Relaxed surfaces of Cr3Ge (Pm-3n)

Miller indices refer to the conventional cell with roughly a = 4.5 Å. A slab's termination, or an adsorbate's site, needn't be the most stable one. Unless it was free, the lattice is the bulk crystal's, which may come from another functional.

A (100) slab (36 Cr and 12 Ge atoms), relaxed in PBEsol:
48
Lattice="6.4041 0 0 0 6.4041 0 0 0 27.8652" pbc="T T F"
Cr 1.601 1.601 7.454
Ge 3.317 3.317 8.01
Ge 6.289 6.289 8.01
Cr 3.971 0.888 8.428
Cr 5.635 2.314 8.428
Cr 0.888 3.971 8.428
Cr 2.314 5.635 8.428
Cr 4.803 4.803 9.297
Cr 1.601 1.601 9.384
Cr 5.647 0.79 10.504
Cr 3.959 2.413 10.504
Cr 2.413 3.959 10.504
Cr 0.79 5.647 10.504
Ge 6.389 3.217 10.582
Ge 3.217 6.389 10.582
Cr 4.803 4.803 11.599
Cr 1.601 1.601 11.728
Cr 4.004 0.802 12.813
Cr 5.602 2.4 12.813
Ge 3.218 3.218 12.788
Cr 0.802 4.004 12.813
Cr 2.4 5.602 12.813
Ge 6.388 6.388 12.788
Cr 1.601 1.601 13.915
Cr 4.803 4.803 13.95
Ge 3.186 0.016 15.078
Cr 5.602 0.802 15.052
Cr 4.004 2.4 15.052
Ge 0.016 3.186 15.078
Cr 2.4 4.004 15.052
Cr 0.802 5.602 15.052
Cr 4.803 4.803 16.137
Cr 1.601 1.601 16.267
Ge 0.015 0.015 17.283
Ge 3.187 3.187 17.283
Cr 3.992 0.757 17.362
Cr 5.615 2.445 17.362
Cr 0.757 3.992 17.362
Cr 2.445 5.615 17.362
Cr 4.803 4.803 18.481
Cr 1.601 1.601 18.568
Cr 5.516 0.769 19.437
Cr 4.09 2.433 19.437
Cr 2.433 4.09 19.437
Cr 0.769 5.516 19.437
Ge 3.087 0.115 19.856
Ge 0.115 3.087 19.856
Cr 4.803 4.803 20.411

A (100) slab (18 Cr and 6 Ge atoms), relaxed in PBEsol with the first 8 atoms held:
24
Lattice="4.5284 0 0 0 4.5284 0 0 0 26.7331" pbc="T T F"
Cr 1.132 0 11.668
Cr 3.396 0 11.668
Ge 2.264 2.264 11.668
Cr 0 2.264 12.8
Ge 0 0 13.933
Cr 2.264 1.132 13.933
Cr 2.264 3.396 13.933
Cr 0 2.264 15.065
Ge 2.264 2.264 6.971
Cr 1.194 0 7.34
Cr 3.334 0 7.34
Cr 0 2.264 8.155
Cr 2.264 1.162 9.391
Cr 2.264 3.366 9.391
Ge 0 0 9.454
Cr 0 2.264 10.469
Cr 1.102 0 16.246
Cr 3.427 0 16.246
Ge 2.264 2.264 16.178
Cr 0 2.264 17.39
Cr 2.264 1.13 18.396
Cr 2.264 3.398 18.396
Ge 0 0 18.672
Cr 0 2.264 19.403

A (211) slab (36 Cr and 12 Ge atoms), relaxed in PBEsol:
48
Lattice="6.4041 0 0 0 7.8434 0 0 0 24.4479" pbc="T T F"
Ge 3.334 1.232 7.441
Cr 0.877 1.981 7.35
Ge 3.07 5.154 7.441
Cr 5.528 5.903 7.35
Cr 4.879 3.303 7.658
Cr 1.526 7.225 7.658
Cr 5.786 0.762 8.071
Cr 0.618 4.684 8.071
Cr 2.383 3.215 8.952
Cr 4.021 7.136 8.952
Cr 1.668 0.618 9.384
Cr 4.736 4.54 9.384
Ge 0.004 2.642 9.526
Ge 6.4 6.564 9.526
Cr 3.962 1.958 9.886
Cr 2.442 5.88 9.886
Cr 5.612 0.673 10.839
Cr 0.792 4.595 10.839
Cr 1.607 1.953 11.338
Ge 3.193 3.909 11.27
Cr 4.797 5.875 11.338
Ge 3.211 7.83 11.27
Cr 5.593 3.292 11.779
Cr 0.811 7.213 11.779
Cr 4.013 1.937 12.669
Cr 2.391 5.859 12.669
Cr 1.595 3.276 13.11
Cr 4.809 7.198 13.11
Ge 0.009 1.32 13.178
Ge 6.395 5.242 13.178
Cr 2.41 0.634 13.609
Cr 3.994 4.556 13.609
Cr 5.644 3.271 14.562
Cr 0.76 7.193 14.562
Ge 3.198 2.586 14.922
Ge 3.206 6.508 14.922
Cr 4.87 0.689 15.063
Cr 1.534 4.611 15.063
Cr 0.819 2.014 15.496
Cr 5.585 5.936 15.496
Cr 2.584 0.545 16.377
Cr 3.82 4.467 16.377
Cr 4.728 1.926 16.79
Cr 1.677 5.847 16.79
Ge 0.132 0.075 17.007
Ge 6.272 3.997 17.007
Cr 2.325 3.248 17.098
Cr 4.079 7.17 17.098

A (110) slab (24 Cr and 8 Ge atoms), relaxed in PBEsol with the first 12 atoms held:
32
Lattice="4.5284 0 0 0 6.4041 0 0 0 26.2877" pbc="T T F"
Cr 2.264 4.003 11.143
Cr 0 5.604 11.143
Cr 1.132 1.601 11.943
Cr 3.396 1.601 11.943
Cr 0 4.003 12.744
Cr 2.264 5.604 12.744
Ge 0 0 13.544
Ge 2.264 3.202 13.544
Cr 2.264 0.801 14.345
Cr 0 2.402 14.345
Cr 1.132 4.803 15.145
Cr 3.396 4.803 15.145
Ge 0 0.01 7.196
Ge 2.264 3.192 7.196
Cr 2.264 0.777 7.934
Cr 0 2.425 7.934
Cr 1.132 4.803 8.753
Cr 3.396 4.803 8.753
Cr 0 0.868 9.521
Cr 2.264 2.334 9.521
Ge 0 3.209 10.343
Ge 2.264 6.397 10.343
Cr 0 0.789 15.947
Cr 2.264 2.413 15.947
Ge 0 3.223 16.708
Ge 2.264 6.384 16.708
Cr 2.264 4.025 17.74
Cr 0 5.581 17.74
Cr 1.132 1.601 18.235
Cr 3.396 1.601 18.235
Cr 0 3.992 19.044
Cr 2.264 5.614 19.044

A (210) slab (72 Cr and 24 Ge atoms), relaxed in PBEsol:
96
Lattice="4.5284 0 0 0 20.2516 0 0 0 26.431" pbc="T T F"
Ge 0 0.025 7.18
Ge 2.264 13.105 7.822
Ge 2.264 3.022 7.895
Cr 0 4.094 7.918
Cr 0 14.142 7.881
Cr 2.264 0.44 8.175
Cr 2.264 5.529 8.263
Cr 1.301 8.137 8.278
Cr 3.228 8.137 8.278
Cr 2.264 10.619 8.29
Cr 2.264 15.608 8.269
Cr 1.076 18.329 8.286
Cr 3.452 18.329 8.286
Cr 0 2.129 8.612
Cr 0 12.274 8.67
Ge 0 16.233 9.044
Ge 0 6.162 9.091
Cr 0 10.12 9.536
Cr 0 0.007 9.721
Cr 2.264 1.525 10.06
Cr 1.148 4.058 10.147
Cr 3.38 4.058 10.147
Cr 2.264 11.661 10.08
Cr 1.151 14.151 10.144
Cr 3.377 14.151 10.144
Cr 2.264 16.666 10.105
Cr 2.264 6.538 10.163
Ge 2.264 19.25 10.249
Ge 2.264 9.148 10.318
Cr 0 8.142 10.668
Cr 0 18.238 10.684
Ge 0 2.051 11.153
Ge 0 12.138 11.171
Cr 0 6.083 11.679
Cr 0 16.19 11.658
Cr 1.125 0.034 12.217
Cr 3.404 0.034 12.217
Cr 2.264 2.533 12.224
Ge 2.264 5.052 12.187
Cr 1.117 10.164 12.245
Cr 3.412 10.164 12.245
Cr 2.264 12.656 12.238
Ge 2.264 15.181 12.158
Cr 2.264 17.718 12.222
Cr 2.264 7.601 12.261
Cr 0 4.051 12.722
Cr 0 14.171 12.701
Ge 0 8.106 13.218
Ge 0 18.221 13.213
Cr 0 2.024 13.709
Cr 0 12.156 13.73
Ge 2.264 1.024 14.244
Cr 2.264 3.543 14.207
Cr 1.125 6.041 14.214
Cr 3.404 6.041 14.214
Cr 2.264 8.61 14.209
Cr 2.264 13.672 14.193
Cr 1.117 16.163 14.185
Cr 3.412 16.163 14.185
Cr 2.264 18.726 14.17
Ge 2.264 11.146 14.273
Cr 0 10.137 14.772
Cr 0 20.244 14.752
Ge 0 4.025 15.278
Ge 0 14.189 15.26
Cr 0 8.089 15.747
Cr 0 18.185 15.763
Ge 2.264 17.179 16.113
Ge 2.264 7.078 16.182
Cr 1.148 2.017 16.284
Cr 3.38 2.017 16.284
Cr 2.264 9.661 16.325
Cr 1.151 12.176 16.287
Cr 3.377 12.176 16.287
Cr 2.264 19.79 16.268
Cr 2.264 4.55 16.371
Cr 2.264 14.666 16.351
Cr 0 6.068 16.71
Cr 0 16.207 16.895
Ge 0 20.165 17.34
Ge 0 10.094 17.387
Cr 0 3.946 17.819
Cr 0 14.053 17.761
Cr 1.076 7.998 18.145
Cr 3.452 7.998 18.145
Cr 2.264 15.708 18.141
Cr 2.264 0.546 18.168
Cr 2.264 10.719 18.162
Cr 1.301 18.19 18.153
Cr 3.228 18.19 18.153
Cr 2.264 5.636 18.256
Cr 0 1.982 18.513
Ge 2.264 3.053 18.536
Cr 0 12.185 18.55
Ge 2.264 13.223 18.609
Ge 0 6.051 19.251

A (310) slab (48 Cr and 16 Ge atoms), relaxed in PBEsol with the first 22 atoms held:
64
Lattice="4.5284 0 0 0 14.3201 0 0 0 25.736" pbc="T T F"
Ge 2.264 0 11.078
Ge 0 7.16 11.078
Cr 2.264 2.506 11.436
Cr 0 13.246 11.436
Cr 1.132 5.012 11.794
Cr 3.396 5.012 11.794
Cr 2.264 7.518 12.152
Cr 0 11.098 12.152
Ge 0 2.864 12.51
Ge 2.264 10.024 12.51
Cr 0 8.95 12.868
Cr 2.264 12.53 12.868
Cr 1.132 0.716 13.226
Cr 3.396 0.716 13.226
Cr 2.264 3.222 13.584
Cr 0 6.802 13.584
Ge 2.264 5.728 13.942
Ge 0 12.888 13.942
Cr 0 4.654 14.3
Cr 2.264 8.234 14.3
Cr 1.132 10.74 14.658
Cr 3.396 10.74 14.658
Cr 2.264 1.27 7.306
Cr 1.078 3.603 7.687
Cr 3.451 3.603 7.687
Ge 2.264 8.575 7.897
Ge 0 1.341 8.018
Cr 2.264 6.028 7.965
Cr 0 9.612 8.109
Cr 0 7.638 8.612
Cr 2.264 10.993 8.67
Cr 1.135 13.659 8.987
Cr 3.394 13.659 8.987
Cr 0 5.378 9.135
Cr 2.264 1.79 9.231
Ge 0 11.534 9.547
Ge 2.264 4.306 9.72
Cr 2.264 6.844 9.912
Cr 0 3.218 9.991
Cr 1.15 9.308 10.332
Cr 3.378 9.308 10.332
Cr 0 1.092 10.685
Cr 2.264 11.782 10.684
Cr 0 2.503 15.015
Cr 2.264 13.217 15.094
Ge 2.264 1.426 15.318
Ge 0 8.556 15.316
Cr 0 0.347 15.686
Cr 2.264 3.969 15.794
Cr 1.156 6.435 16.086
Cr 3.373 6.435 16.086
Cr 2.264 8.976 16.538
Cr 0 12.442 16.45
Ge 0 4.243 16.923
Cr 0 10.338 16.938
Ge 2.264 11.441 17.007
Cr 2.264 14.04 17.161
Cr 1.07 2.06 17.376
Cr 3.458 2.06 17.376
Cr 2.264 4.776 17.745
Cr 0 8.108 17.724
Ge 0 14.29 18.197
Cr 0 6.215 18.304
Ge 2.264 7.262 18.425

A (321) slab (54 Cr and 18 Ge atoms), relaxed in PBEsol with the first 32 atoms held:
72
Lattice="7.8434 0 0 2.6145 9.7825 0 0 0 25.1724" pbc="T T F"
Cr 7.19 4.367 10.468
Cr 5.883 6.813 10.468
Cr 1.961 1.048 10.771
Cr 3.268 5.939 10.771
Ge 3.922 8.385 10.771
Ge 7.843 8.385 10.771
Cr 7.19 0.175 11.073
Cr 5.883 2.62 11.073
Cr 4.575 0.873 11.678
Cr 3.268 3.319 11.678
Cr 0.654 2.446 11.981
Ge 1.307 4.891 11.981
Ge 5.229 4.891 11.981
Cr 1.961 7.337 11.981
Cr 7.19 6.463 12.284
Cr 5.883 8.909 12.284
Cr 4.575 7.162 12.889
Cr 3.268 9.608 12.889
Ge 2.614 1.397 13.191
Ge 6.536 1.397 13.191
Cr 7.19 3.843 13.191
Cr 8.497 8.734 13.191
Cr 4.575 2.97 13.494
Cr 3.268 5.415 13.494
Cr 1.961 3.668 14.099
Cr 8.497 6.114 14.099
Cr 4.575 0.349 14.402
Cr 5.883 5.241 14.402
Ge 2.614 7.686 14.402
Ge 6.536 7.686 14.402
Cr 0.654 1.922 14.704
Cr 4.575 9.258 14.704
Ge 9.101 9.097 7.152
Cr 7.274 1.7 7.339
Cr 4.559 0.91 7.564
Cr 3.189 3.295 7.637
Cr 2.044 1.755 8.084
Cr 8.494 3.929 8.085
Ge 6.479 5.505 8.206
Ge 2.564 5.694 8.244
Cr 5.959 2.94 8.309
Cr 7.224 7.95 8.412
Cr 4.631 7.186 8.732
Cr 3.239 9.635 8.711
Cr 5.829 0.532 9.238
Cr 9.832 7.946 9.257
Cr 5.915 9.36 9.366
Cr 4.539 4.556 9.548
Ge 3.92 2.102 9.639
Ge 7.866 2.086 9.639
Cr 1.914 3.746 9.822
Cr 8.45 6.109 9.85
Cr 7.21 0.162 15.327
Cr 5.928 2.547 15.359
Ge 3.893 4.203 15.536
Ge 7.826 4.211 15.545
Cr 3.336 1.726 15.615
Cr 4.525 6.705 15.628
Cr 8.466 8.132 15.869
Cr 1.982 5.852 16.067
Cr 7.195 6.446 16.43
Cr 5.912 8.844 16.501
Cr 3.323 8.042 16.782
Ge 1.368 0.754 16.906
Cr 1.854 3.318 16.861
Ge 5.3 0.58 16.965
Cr 7.187 2.356 17.081
Cr 5.777 4.563 17.087
Cr 4.587 2.962 17.507
Cr 3.285 5.347 17.638
Cr 8.538 4.637 17.822
Ge 5.261 6.897 18

A (310) slab (96 Cr and 32 Ge atoms), relaxed in PBEsol:
128
Lattice="4.5284 0 0 0 28.6401 0 0 0 25.736" pbc="T T F"
Cr 1.236 26.488 7.436
Cr 3.292 26.488 7.436
Ge 2.264 2.779 7.494
Ge 2.264 17.362 7.561
Cr 2.264 0.264 7.661
Cr 0 3.809 7.698
Cr 2.264 14.905 7.72
Ge 0 10.015 7.784
Cr 0 18.305 7.793
Ge 0 24.303 7.761
Cr 0 1.837 8.235
Cr 2.264 5.193 8.259
Cr 0 16.347 8.298
Cr 2.264 19.714 8.404
Cr 1.061 7.914 8.633
Cr 3.468 7.914 8.633
Cr 2.264 10.193 8.815
Cr 1.097 22.295 8.803
Cr 3.431 22.295 8.803
Cr 0 28.241 8.835
Ge 2.264 12.792 8.929
Cr 0 14.061 8.942
Cr 2.264 24.642 8.897
Ge 0 5.728 9.117
Ge 0 20.15 9.302
Cr 0 11.876 9.523
Ge 2.264 27.201 9.512
Cr 2.264 1.079 9.569
Cr 2.264 15.489 9.566
Cr 0 26.131 9.723
Cr 1.151 3.521 9.932
Cr 3.377 3.521 9.932
Cr 1.164 17.96 10.045
Cr 3.365 17.96 10.045
Cr 2.264 6.03 10.23
Cr 0 9.663 10.297
Cr 2.264 20.424 10.434
Cr 0 24.014 10.428
Ge 0 1.396 10.702
Ge 2.264 8.566 10.696
Ge 0 15.807 10.73
Cr 2.264 11.115 10.874
Ge 2.264 22.94 10.864
Cr 0 7.494 11
Cr 0 21.858 11.198
Cr 2.264 25.398 11.157
Cr 1.171 13.618 11.295
Cr 3.357 13.618 11.295
Cr 1.113 27.948 11.545
Cr 3.415 27.948 11.545
Cr 0 5.352 11.7
Cr 2.264 1.761 11.838
Cr 2.264 16.152 11.838
Cr 0 19.726 11.868
Ge 0 11.479 12.008
Ge 2.264 4.278 12.057
Ge 2.264 18.657 12.23
Ge 0 25.781 12.229
Cr 2.264 6.775 12.447
Cr 0 3.204 12.486
Cr 0 17.56 12.552
Cr 2.264 21.143 12.654
Cr 1.119 9.314 12.768
Cr 3.409 9.314 12.768
Cr 1.119 23.623 12.968
Cr 3.409 23.623 12.968
Cr 2.264 11.793 13.083
Cr 0 1.092 13.25
Cr 0 15.376 13.184
Cr 2.264 26.161 13.289
Ge 0 7.156 13.507
Ge 2.264 14.279 13.506
Ge 2.264 0.018 13.679
Ge 0 21.457 13.728
Cr 2.264 2.535 13.898
Cr 0 13.21 13.868
Cr 2.264 16.785 13.898
Cr 0 27.584 14.036
Cr 1.113 4.988 14.191
Cr 3.415 4.988 14.191
Cr 1.171 19.319 14.441
Cr 3.357 19.319 14.441
Cr 0 11.078 14.538
Cr 2.264 7.539 14.579
Cr 0 25.442 14.736
Ge 2.264 9.996 14.872
Cr 2.264 21.821 14.862
Ge 0 2.9 15.034
Ge 0 17.129 15.006
Ge 2.264 24.37 15.04
Cr 0 8.922 15.308
Cr 2.264 12.512 15.302
Cr 0 23.273 15.439
Cr 2.264 26.906 15.506
Cr 1.164 14.976 15.691
Cr 3.365 14.976 15.691
Cr 1.151 0.775 15.804
Cr 3.377 0.775 15.804
Cr 0 6.805 16.014
Cr 2.264 3.217 16.167
Ge 2.264 5.735 16.224
Cr 2.264 17.448 16.17
Cr 0 21.061 16.213
Ge 0 12.786 16.434
Ge 0 27.208 16.619
Cr 2.264 8.294 16.839
Cr 0 18.875 16.794
Ge 2.264 20.144 16.807
Cr 0 4.695 16.902
Cr 1.097 10.641 16.933
Cr 3.431 10.641 16.933
Cr 2.264 22.743 16.921
Cr 1.061 25.022 17.103
Cr 3.468 25.022 17.103
Cr 2.264 13.222 17.332
Cr 0 16.589 17.438
Cr 0 2.459 17.501
Cr 2.264 27.743 17.478
Cr 0 14.632 17.943
Cr 0 0.487 18.039
Ge 0 8.633 17.975
Cr 2.264 18.031 18.016
Ge 0 22.921 17.952
Cr 2.264 4.032 18.075
Ge 2.264 1.517 18.242
Ge 2.264 15.574 18.175
Cr 1.236 6.448 18.3
Cr 3.292 6.448 18.3
